Relaxed structures: P-6c2 BaTiSi3O9(0001) on F-43m GaAs(111)A

4 cells of BaTiSi3O9(0001) on 12 of GaAs(111)A, with [2-1-10] along [2-1-1]; the film is strained by +4.4% and +4.4% in the plane and −3.2% along its normal. The learned potential PET-MAD placed the film on the substrate, for up to three pairs of terminations. DFT then relaxed up to 6 Å on each side of the interface, with the rest of the substrate held and the rest of the film rigid, and the same atoms of each slab alone.

The interface (As84Ba16Ga84O144Si48Ti16), relaxed in r2SCAN+rVV10:
392
Lattice="11.9848 6.9194 0 -11.9848 6.9194 0 0 0 56" pbc="T T F"
Ga 0 0.002 6.963
Ga -3.995 6.921 6.963
Ga 3.995 6.921 6.963
As -3.99 2.304 7.83
As -7.985 9.223 7.83
As 0.005 9.223 7.83
As -10.07 5.815 8.245
As -2.08 5.815 8.245
As 5.91 5.815 8.245
As 0.001 2.205 8.254
As -5.899 5.816 8.251
As 2.091 5.816 8.251
As -3.994 9.124 8.254
As 3.996 9.124 8.254
As -1.904 12.736 8.251
Ga -5.859 3.382 8.906
Ga -2.126 3.388 8.911
Ga 2.131 3.382 8.906
Ga 5.863 3.388 8.911
Ga -7.987 7.066 8.912
Ga 0.003 7.066 8.912
Ga 7.993 7.066 8.912
Ga -1.864 10.302 8.906
Ga 1.868 10.307 8.911
Ga -11.975 6.919 9.473
Ga -3.985 6.919 9.473
Ga 4.005 6.919 9.473
As -5.996 3.462 11.435
As -1.993 3.462 11.439
As 1.994 3.462 11.435
As 5.997 3.462 11.439
As -7.988 6.913 11.439
As 0.002 6.913 11.439
As 7.992 6.913 11.439
As -2.001 10.381 11.435
As 2.002 10.381 11.439
As 0.001 0.001 11.774
As -3.994 6.92 11.774
As 3.996 6.92 11.774
Ga -1.997 1.153 12.328
Ga 1.997 1.153 12.328
Ga -7.99 4.613 12.328
Ga -3.995 4.613 12.328
Ga 0 4.613 12.328
Ga 3.995 4.613 12.328
Ga 7.99 4.613 12.328
Ga -5.992 8.073 12.328
Ga -1.998 8.073 12.328
Ga 1.997 8.073 12.328
Ga 5.992 8.073 12.328
Ga 0 11.532 12.328
As -1.997 1.153 14.774
As 1.997 1.153 14.774
As -7.99 4.613 14.774
As -3.995 4.613 14.774
As 0 4.613 14.774
As 3.995 4.613 14.774
As 7.99 4.613 14.774
As -5.992 8.073 14.774
As -1.998 8.073 14.774
As 1.997 8.073 14.774
As 5.992 8.073 14.774
As 0 11.532 14.774
Ga -3.995 2.306 15.59
Ga 0 2.307 15.59
Ga 3.995 2.306 15.59
Ga -9.987 5.766 15.59
Ga -5.992 5.766 15.59
Ga -1.998 5.766 15.59
Ga 1.997 5.766 15.59
Ga 5.992 5.766 15.59
Ga 9.987 5.766 15.59
Ga -3.995 9.226 15.59
Ga 0 9.226 15.59
Ga 3.995 9.226 15.59
As -3.995 2.306 18.036
As 0 2.307 18.036
As 3.995 2.306 18.036
As -9.987 5.766 18.036
As -5.992 5.766 18.036
As -1.998 5.766 18.036
As 1.997 5.766 18.036
As 5.992 5.766 18.036
As 9.987 5.766 18.036
As -3.995 9.226 18.036
As 0 9.226 18.036
As 3.995 9.226 18.036
Ga 0 0 18.852
Ga -5.992 3.46 18.852
Ga -1.998 3.46 18.852
Ga 1.997 3.46 18.852
Ga 5.992 3.46 18.852
Ga -7.99 6.919 18.852
Ga -3.995 6.919 18.852
Ga 0 6.919 18.852
Ga 3.995 6.919 18.852
Ga 7.99 6.919 18.852
Ga -1.998 10.379 18.852
Ga 1.997 10.379 18.852
As 0 0 21.298
As -5.992 3.46 21.298
As -1.998 3.46 21.298
As 1.997 3.46 21.298
As 5.992 3.46 21.298
As -7.99 6.919 21.298
As -3.995 6.919 21.298
As 0 6.919 21.298
As 3.995 6.919 21.298
As 7.99 6.919 21.298
As -1.998 10.379 21.298
As 1.997 10.379 21.298
Ga -1.997 1.153 22.113
Ga 1.997 1.153 22.113
Ga -7.99 4.613 22.113
Ga -3.995 4.613 22.113
Ga 0 4.613 22.113
Ga 3.995 4.613 22.113
Ga 7.99 4.613 22.113
Ga -5.992 8.073 22.113
Ga -1.998 8.073 22.113
Ga 1.997 8.073 22.113
Ga 5.992 8.073 22.113
Ga 0 11.532 22.113
As 1.977 1.147 24.545
As -2.093 1.226 24.486
As -4.007 4.577 24.509
As -3.895 11.569 24.481
As -0.057 4.603 24.571
As 3.943 4.665 24.593
As 5.996 8.015 24.564
As -5.992 8.08 24.571
As -2.03 8.135 24.572
As 4.037 11.431 24.628
As 0.083 11.604 24.595
As 1.967 7.993 24.652
Ga -0.079 2.27 25.311
Ga 3.971 2.343 25.272
Ga 6.063 5.695 25.273
Ga -2.072 5.809 25.321
Ga 10.05 5.902 25.328
Ga -5.949 5.738 25.368
Ga -4.032 9.33 25.407
Ga -0.001 9.278 25.367
Ga -9.845 5.803 25.504
Ga 4.019 9.042 25.513
Ga 7.899 9.229 25.465
Ga 1.878 5.681 25.609
As 6.613 5.372 27.633
As -0.424 1.896 27.713
As 3.86 2.32 27.703
As -2.529 5.843 27.694
As 10.363 6.409 27.711
As -5.411 5.838 27.751
As -0.017 9.274 27.81
As -4.147 10.082 27.785
As -9.571 5.911 27.935
As 7.742 9.154 27.958
As 1.484 5.38 28.07
As 4.133 9.19 28.144
Ga -2.239 3.502 28.343
Ga -1.817 10.877 28.307
Ga 2.084 10.479 28.422
Ga 1.649 2.894 28.637
Ga -7.392 7.092 28.58
Ga -0.421 6.855 28.714
Ga 8.207 6.895 28.804
Ga -5.995 3.718 28.89
Ga 5.415 3.683 28.883
O 4.294 7.877 29.521
O -2.219 3.97 30.12
O -2.065 11.246 30.092
O 2.365 10.594 30.23
O -6.78 7.658 30.273
O 1.659 2.224 30.366
Si 4.642 7.374 31.024
Si -0.358 7.708 30.954
Si 5.383 4.4 31.122
Si 7.553 6.467 31.098
Si -6.426 4.281 31.236
O 4.382 5.727 31.204
O -1.513 8.858 31.169
O 6.269 7.533 31.349
O 1.096 8.434 31.256
Si -1.407 10.475 31.296
O 6.925 4.961 31.372
Si 1.52 10.006 31.415
Si -1.564 3.721 31.516
O 0.051 3.955 31.574
O -7.494 5.501 31.565
O 0.132 10.859 31.621
Si -7.091 7.089 31.724
Si 1.233 2.842 31.765
O -4.933 4.737 31.911
O -1.886 2.142 31.957
O 5.198 3.318 32.319
O -0.426 6.711 32.274
O 3.742 7.951 32.256
O 5.198 10.026 32.28
O 11.13 6.547 32.393
O 8.524 6.747 32.38
O -3.252 6.945 32.379
O -8.255 7.843 32.543
O 2.448 3.539 32.55
O -2.297 10.898 32.614
O -2.269 4.541 32.702
O -5.757 7.034 32.748
O 2.351 10.368 32.745
Si -0.976 1.151 32.84
O 0.539 1.727 32.813
Si -4.478 6.009 32.794
Ba 7.556 9.205 33.226
Ba -10.073 5.995 33.305
Ba 2.152 6.104 33.287
Ba -4.376 9.41 33.324
Ti -1.756 6.239 33.398
Ti -2.203 12.534 33.377
Ti 3.829 9.497 33.516
Ti 3.839 2.63 33.557
O -3.943 5.479 34.331
O 10.182 7.933 34.342
O 3.917 4.324 34.566
O -0.656 5.311 34.622
O 8.416 5.278 34.601
O -2.056 7.753 34.565
O 2.476 8.634 34.644
O 5.307 8.669 34.554
O -6.684 8.792 34.627
O 3.959 11.181 34.569
O -0.738 12.171 34.585
O 2.5 1.823 34.651
O 0.249 1.168 35.903
Si -1.386 1.42 35.906
Si 1.575 2.172 35.904
O -1.594 3.071 35.906
O 0.978 3.715 35.904
Si -0.557 4.36 35.905
O -5.744 4.628 35.903
O 6.241 4.628 35.903
Si -7.378 4.88 35.906
Si 4.607 4.88 35.906
Si -4.417 5.632 35.904
Si 7.568 5.632 35.904
O -7.586 6.531 35.906
O 4.398 6.531 35.906
O -5.015 7.175 35.904
O 6.97 7.175 35.904
Si -6.549 7.82 35.905
Si 5.436 7.82 35.905
O 0.249 8.087 35.903
Si -1.386 8.339 35.906
Si 1.575 9.092 35.904
O -1.594 9.991 35.906
O 0.978 10.635 35.904
Si -0.557 11.28 35.905
O 2.44 1.808 37.217
O 3.854 4.312 37.215
O -3.553 5.267 37.217
O -0.674 5.294 37.215
O 8.432 5.267 37.217
O -2.138 7.771 37.215
O 9.847 7.772 37.215
O 2.44 8.727 37.217
O -6.667 8.754 37.215
O 5.318 8.754 37.215
O 3.854 11.231 37.215
O -0.674 12.214 37.215
Ba -4.114 2.65 38.275
Ti 3.871 2.65 38.273
Ba -10.106 6.11 38.275
Ti -2.122 6.11 38.273
Ba 1.879 6.11 38.275
Ti 9.863 6.11 38.273
Ba -4.114 9.569 38.275
Ti 3.871 9.569 38.273
O 2.444 3.494 39.333
O 5.316 3.464 39.331
O -2.136 4.452 39.33
O -0.676 6.924 39.331
O 11.309 6.924 39.331
O -3.548 6.953 39.333
O 8.437 6.953 39.333
O -8.128 7.912 39.33
O 3.857 7.912 39.33
O 2.444 10.413 39.333
O 5.316 10.383 39.331
O -2.136 11.372 39.33
Si -0.56 0.941 40.639
O 0.976 1.585 40.641
O -1.596 2.232 40.641
Si 1.576 3.127 40.642
Si -1.386 3.884 40.641
O 0.25 4.135 40.641
Si -6.552 4.401 40.639
Si 5.433 4.401 40.639
O -5.016 5.044 40.641
O 6.969 5.044 40.641
O -7.589 5.692 40.641
O 4.396 5.692 40.641
Si -4.416 6.587 40.642
Si 7.568 6.587 40.642
Si -7.378 7.344 40.641
Si 4.607 7.344 40.641
O -5.743 7.595 40.641
O 6.242 7.595 40.641
Si -0.56 7.861 40.639
O 0.976 8.504 40.641
O -1.596 9.151 40.641
Si 1.576 10.047 40.642
Si -1.386 10.803 40.641
O 0.25 11.054 40.641
O 5.316 3.464 41.948
O -0.676 6.924 41.948
O 11.308 6.924 41.948
O 5.316 10.383 41.948
O 2.442 3.496 41.953
O -2.138 4.45 41.95
O -3.55 6.956 41.953
O 8.434 6.956 41.953
O -8.131 7.91 41.95
O 3.854 7.91 41.95
O 2.442 10.416 41.953
O -2.138 11.37 41.95
Ba -4.11 2.651 43.01
Ti 3.873 2.651 43.009
Ba -10.103 6.111 43.01
Ti -2.119 6.111 43.009
Ba 1.882 6.111 43.01
Ti 9.866 6.111 43.009
Ba -4.11 9.571 43.01
Ti 3.873 9.57 43.009
O -0.63 5.399 44.018
O -2.227 7.769 44.039
O 9.758 7.769 44.039
O -0.63 12.318 44.018
O 2.527 1.783 44.129
O 3.853 4.239 44.141
O 2.527 8.703 44.129
O -6.597 8.779 44.083
O 5.388 8.779 44.083
O 3.853 11.158 44.141
O -3.464 5.267 44.174
O 8.521 5.267 44.174
O -1.604 3.113 45.098
O -1.604 10.033 45.098
O 0.227 1.173 45.186
Si -1.39 1.49 45.24
O 0.952 3.739 45.208
O -7.542 6.522 45.224
O 4.442 6.522 45.224
O 0.227 8.092 45.186
Si -1.39 8.41 45.24
O 0.952 10.658 45.208
Si 1.507 2.206 45.295
Si -0.589 4.401 45.286
O -5.705 4.612 45.35
O 6.28 4.612 45.35
Si -6.494 7.775 45.333
Si 5.491 7.775 45.333
Si 1.507 9.125 45.295
Si -0.589 11.32 45.286
Si -7.328 4.898 45.372
Si 4.657 4.898 45.372
O -4.963 7.155 45.424
O 7.021 7.155 45.424
Si -4.359 5.596 45.481
Si 7.626 5.596 45.481
O -0.766 5.182 46.653
O -2.001 7.998 46.665
O 9.984 7.998 46.665
O -6.697 8.587 46.732
O 5.288 8.587 46.732
O -0.766 12.101 46.653
O 2.158 1.909 46.76
O 4.012 4.428 46.783
O 2.158 8.829 46.76
O 4.012 11.347 46.783
O -3.618 5.235 46.862
O 8.367 5.235 46.862
Ti 3.794 2.655 47.404
Ti 3.794 9.574 47.404
Ba -4.149 2.477 47.55
Ba -4.149 9.396 47.55
Ba -10.88 6.336 47.823
Ba 1.105 6.336 47.823
Ti -2.335 6.511 47.853
Ti 9.65 6.511 47.853
O -3.579 7.389 48.691
O 8.406 7.389 48.691
O 3.766 2.616 49.04
O -0.964 6.46 48.958
O 11.021 6.46 48.958
O 3.766 9.535 49.04

The interface (As84Ba16Ga84O144Si48Ti16), relaxed in r2SCAN+rVV10:
392
Lattice="11.9848 6.9194 0 -11.9848 6.9194 0 0 0 56" pbc="T T F"
Ga 0 0.002 6.774
Ga -3.995 6.921 6.774
Ga 3.995 6.921 6.774
As -3.99 2.304 7.64
As -7.985 9.223 7.64
As 0.005 9.223 7.64
As 0.001 2.205 8.064
As -10.07 5.815 8.055
As -5.899 5.816 8.061
As -2.08 5.815 8.055
As 2.091 5.816 8.061
As 5.91 5.815 8.055
As -3.994 9.124 8.064
As 3.996 9.124 8.064
As -1.904 12.736 8.061
Ga -5.859 3.382 8.716
Ga -2.126 3.388 8.722
Ga 2.131 3.382 8.716
Ga 5.863 3.388 8.722
Ga -7.987 7.066 8.722
Ga 0.003 7.066 8.722
Ga 7.993 7.066 8.722
Ga -1.864 10.302 8.716
Ga 1.868 10.307 8.722
Ga -11.975 6.919 9.283
Ga -3.985 6.919 9.283
Ga 4.005 6.919 9.283
As -5.996 3.462 11.245
As -1.993 3.462 11.25
As 1.994 3.462 11.245
As 5.997 3.462 11.25
As -7.988 6.913 11.249
As 0.002 6.913 11.249
As 7.992 6.913 11.249
As -2.001 10.381 11.245
As 2.002 10.381 11.25
As 0.001 0.001 11.584
As -3.994 6.92 11.584
As 3.996 6.92 11.584
Ga -1.997 1.153 12.138
Ga 1.997 1.153 12.138
Ga -7.99 4.613 12.138
Ga -3.995 4.613 12.138
Ga 0 4.613 12.138
Ga 3.995 4.613 12.138
Ga 7.99 4.613 12.138
Ga -5.992 8.073 12.138
Ga -1.998 8.073 12.138
Ga 1.997 8.073 12.138
Ga 5.992 8.073 12.138
Ga 0 11.532 12.138
As -1.997 1.153 14.585
As 1.997 1.153 14.585
As -7.99 4.613 14.585
As -3.995 4.613 14.585
As 0 4.613 14.585
As 3.995 4.613 14.585
As 7.99 4.613 14.585
As -5.992 8.073 14.585
As -1.998 8.073 14.585
As 1.997 8.073 14.585
As 5.992 8.073 14.585
As 0 11.532 14.585
Ga -3.995 2.306 15.4
Ga 0 2.307 15.4
Ga 3.995 2.306 15.4
Ga -9.987 5.766 15.4
Ga -5.992 5.766 15.4
Ga -1.998 5.766 15.4
Ga 1.997 5.766 15.4
Ga 5.992 5.766 15.4
Ga 9.987 5.766 15.4
Ga -3.995 9.226 15.4
Ga 0 9.226 15.4
Ga 3.995 9.226 15.4
As -3.995 2.306 17.846
As 0 2.307 17.846
As 3.995 2.306 17.846
As -9.987 5.766 17.846
As -5.992 5.766 17.846
As -1.998 5.766 17.846
As 1.997 5.766 17.846
As 5.992 5.766 17.846
As 9.987 5.766 17.846
As -3.995 9.226 17.846
As 0 9.226 17.846
As 3.995 9.226 17.846
Ga 0 0 18.662
Ga -5.992 3.46 18.662
Ga -1.998 3.46 18.662
Ga 1.997 3.46 18.662
Ga 5.992 3.46 18.662
Ga -7.99 6.919 18.662
Ga -3.995 6.919 18.662
Ga 0 6.919 18.662
Ga 3.995 6.919 18.662
Ga 7.99 6.919 18.662
Ga -1.998 10.379 18.662
Ga 1.997 10.379 18.662
As 0 0 21.108
As -5.992 3.46 21.108
As -1.998 3.46 21.108
As 1.997 3.46 21.108
As 5.992 3.46 21.108
As -7.99 6.919 21.108
As -3.995 6.919 21.108
As 0 6.919 21.108
As 3.995 6.919 21.108
As 7.99 6.919 21.108
As -1.998 10.379 21.108
As 1.997 10.379 21.108
Ga -1.997 1.153 21.924
Ga 1.997 1.153 21.924
Ga -7.99 4.613 21.924
Ga -3.995 4.613 21.924
Ga 0 4.613 21.924
Ga 3.995 4.613 21.924
Ga 7.99 4.613 21.924
Ga -5.992 8.073 21.924
Ga -1.998 8.073 21.924
Ga 1.997 8.073 21.924
Ga 5.992 8.073 21.924
Ga 0 11.532 21.924
As -3.972 4.62 24.339
As -9.971 8.071 24.346
As -5.983 8.08 24.347
As 2.025 8.076 24.341
As -1.985 1.15 24.403
As -0.002 4.617 24.408
As 3.979 4.626 24.397
As -2.026 8.043 24.38
As 5.984 8.074 24.367
As -3.976 11.535 24.394
As 3.997 11.529 24.382
As -0.02 11.567 24.354
Ga 0.001 9.23 25.022
Ga -4.008 2.328 25.153
Ga 0.046 2.29 25.223
Ga -9.999 5.779 25.186
Ga -5.961 5.767 25.153
Ga 6.005 5.773 25.213
Ga -7.981 9.213 25.177
Ga -4.008 9.226 25.25
Ga 3.999 9.222 25.246
Ga -2.01 5.747 25.296
Ga 1.978 5.809 25.259
Ga 9.992 5.777 25.313
As 0.084 9.241 27.431
As -5.611 5.946 27.527
As -4.008 2.317 27.611
As -10.183 5.957 27.642
As 0.185 2.021 27.698
As 5.768 5.946 27.698
As 2.19 6.003 27.729
Ga 7.998 6.785 27.747
As -4.004 8.981 27.723
As -7.955 9.193 27.694
Ga 2.146 10.539 27.7
Ga 1.95 3.638 27.791
Ga 6.121 3.572 27.784
As -2.17 5.776 27.779
As 4.027 9.056 27.764
As -1.77 12.786 27.867
Ga -1.778 3.36 28.035
Ga -7.853 6.589 27.977
Ga -6.113 3.667 28.139
Ga -1.997 10.323 28.053
Ga -0.055 6.869 28.172
O -1.954 2.83 29.946
O 4.119 4.894 29.861
O -7.871 6.237 29.898
O -0.147 7.564 30.03
O -1.828 9.816 29.952
O -6.151 4.092 30.057
Ba -3.747 4.962 30.623
Ba 2.327 8.072 30.601
Ba -9.477 7.919 30.757
Ti -1.326 8.47 31.043
Ba -3.34 11.502 30.969
Ti -7.35 4.964 31.07
Ti -1.784 1.807 31.32
Ti 4.227 4.874 31.487
O 10.418 6.833 31.827
O 4.336 3.043 31.994
O 5.723 5.922 32.037
O -1.769 6.698 31.99
O 4.196 10.131 32
O -0.293 2.506 32.131
O -9.096 5.661 32.079
O 2.65 5.782 32.075
O -6.069 5.88 32.095
O -3.1 9.116 32.099
O -0.036 9.34 32.08
O -3.322 2.353 32.15
O -1.162 11.53 33.228
Si -0.933 13.188 33.239
O 0.7 13.43 33.292
Si -1.09 6.227 33.363
Si 5.819 6.75 33.43
Si -3.964 8.884 33.428
Si -6.949 9.555 33.41
Si 4.878 9.642 33.368
O -5.33 9.86 33.356
Si -0.102 10.251 33.42
Si 2.025 12.396 33.412
Si -0.163 3.351 33.517
O -1.249 4.578 33.525
Si 1.865 5.535 33.477
O 0.544 6.508 33.465
Si -6.055 6.701 33.489
O 7.332 7.4 33.532
O -7.146 7.927 33.525
O 4.735 7.987 33.468
Si 7.835 8.959 33.52
O 6.511 9.918 33.476
O 1.346 3.982 33.564
O -4.557 7.357 33.611
O 1.38 10.905 33.624
O 10.249 6.868 34.508
O 4.238 3.345 34.618
O -1.835 6.856 34.649
O -0.284 2.331 34.741
O -3.204 2.432 34.748
O -6.25 5.693 34.716
O 5.687 5.743 34.676
O -9.127 5.927 34.718
O 2.823 5.905 34.708
O -0.355 9.286 34.676
O -3.162 9.379 34.737
O 4.136 10.271 34.66
Ti -1.749 1.518 35.756
Ba 2.243 1.522 35.757
Ti -7.741 4.977 35.756
Ba -3.749 4.982 35.757
Ti 4.244 4.978 35.756
Ba 8.236 4.982 35.757
Ti -1.749 8.437 35.756
Ba 2.243 8.442 35.757
O -0.305 0.704 36.815
O -1.767 3.177 36.814
O 2.815 4.137 36.813
O -6.298 4.164 36.815
O 5.687 4.164 36.815
O -7.759 6.636 36.814
O 4.226 6.636 36.814
O -3.177 7.596 36.813
O -0.305 7.624 36.815
O 8.808 7.596 36.813
O -1.767 10.096 36.814
O 2.815 11.056 36.813
O 0.623 3.493 38.124
Si -1.013 3.746 38.122
Si 1.948 4.502 38.124
O -1.224 5.398 38.124
O 1.347 6.044 38.124
Si -0.188 6.688 38.125
O -5.37 6.953 38.124
O 6.615 6.953 38.124
Si -7.006 7.206 38.122
Si 4.979 7.206 38.122
Si -4.045 7.962 38.124
Si 7.94 7.962 38.124
O -7.217 8.857 38.124
O 4.768 8.857 38.124
O -4.645 9.503 38.124
O 7.34 9.503 38.124
Si -6.181 10.148 38.125
Si 5.804 10.148 38.125
O 0.623 10.413 38.124
Si -1.013 10.665 38.122
Si 1.948 11.421 38.124
O -1.224 12.317 38.124
O 1.347 12.963 38.124
Si -0.188 13.608 38.125
O -0.302 0.703 39.436
O -1.767 3.176 39.431
O 2.815 4.133 39.433
O -6.294 4.163 39.436
O 5.691 4.163 39.436
O -7.759 6.636 39.431
O 4.226 6.636 39.431
O -3.177 7.593 39.433
O -0.302 7.623 39.436
O 8.807 7.593 39.433
O -1.767 10.096 39.431
O 2.815 11.053 39.433
Ti -1.749 1.52 40.491
Ba 2.243 1.526 40.493
Ti -7.742 4.98 40.491
Ba -3.75 4.985 40.493
Ti 4.243 4.98 40.491
Ba 8.235 4.985 40.493
Ti -1.749 8.44 40.491
Ba 2.243 8.445 40.493
O -0.304 2.338 41.549
O -3.181 2.36 41.548
O -9.173 5.819 41.548
O -6.297 5.798 41.549
O 2.812 5.819 41.548
O 5.688 5.798 41.549
O -3.181 9.279 41.548
O -0.304 9.258 41.549
O 4.229 3.32 41.55
O -1.764 6.78 41.55
O 10.221 6.78 41.55
O 4.229 10.24 41.55
Si -0.186 3.27 42.862
O 1.348 3.915 42.862
O -1.221 4.559 42.859
Si 1.946 5.458 42.86
Si -1.015 6.21 42.86
O 0.62 6.464 42.859
Si -6.178 6.729 42.862
Si 5.807 6.729 42.862
O -4.644 7.375 42.862
O 7.341 7.375 42.862
O -7.214 8.019 42.859
O 4.771 8.019 42.859
Si -4.046 8.918 42.86
Si 7.938 8.918 42.86
Si -7.007 9.67 42.86
Si 4.978 9.67 42.86
O -5.372 9.924 42.859
O 6.613 9.924 42.859
Si -0.186 10.189 42.862
O 1.348 10.835 42.862
O -1.221 11.479 42.859
Si 1.946 12.378 42.86
Si -1.015 13.13 42.86
O 0.62 13.384 42.859
O -0.321 2.345 44.14
O 4.191 3.289 44.137
O -9.132 5.822 44.145
O 5.672 5.805 44.14
O 10.184 6.749 44.137
O -3.139 9.282 44.145
O -3.227 2.328 44.212
O -6.311 5.834 44.231
O 2.765 5.787 44.212
O -1.732 6.811 44.215
O -0.319 9.294 44.231
O 4.26 10.271 44.215
Ti -1.688 1.431 45.175
Ba 2.259 1.597 45.178
Ti 4.304 4.891 45.175
Ti -7.816 4.983 45.216
Ba 8.251 5.057 45.178
Ti -1.823 8.442 45.216
Ba -3.823 4.563 45.477
Ba 2.169 8.023 45.477
O -0.093 0.709 46.042
O 5.899 4.169 46.042
O -1.743 3.049 46.352
O 3.23 4.038 46.411
O 4.249 6.509 46.352
O -7.592 7.087 46.409
O 9.222 7.497 46.411
O -1.6 10.547 46.409
O -3.053 8.211 46.497
O 2.939 11.67 46.497
O -6.465 3.834 46.56
O -0.472 7.293 46.56
O 0.914 3.371 46.834
O 6.907 6.83 46.834
Si -6.653 7.916 47.318
Si -0.661 11.376 47.318
Si -0.575 3.145 47.441
O 1.519 5.848 47.361
Si -0.064 6.017 47.356
Si 5.417 6.605 47.441
O 7.511 9.308 47.361
Si 5.929 9.477 47.356
Si -0.035 0.333 47.611
Si 5.958 3.793 47.611
Si 2.154 4.235 47.61
Si 8.146 7.695 47.61
O -5.167 7.506 47.669
O 0.826 10.966 47.669
O -7.02 9.383 47.844
O -1.028 12.843 47.844
O -10.523 6.642 47.853
Si -3.813 8.568 47.944
O -4.53 10.102 47.853
Si 2.18 12.028 47.944
O -0.889 4.787 47.962
O 5.103 8.247 47.962
O -0.471 1.758 48.338
O 5.522 5.217 48.338
O 2.412 3.929 49.08
O 8.405 7.389 49.08
O -2.95 8.276 49.172
O 3.043 11.736 49.172
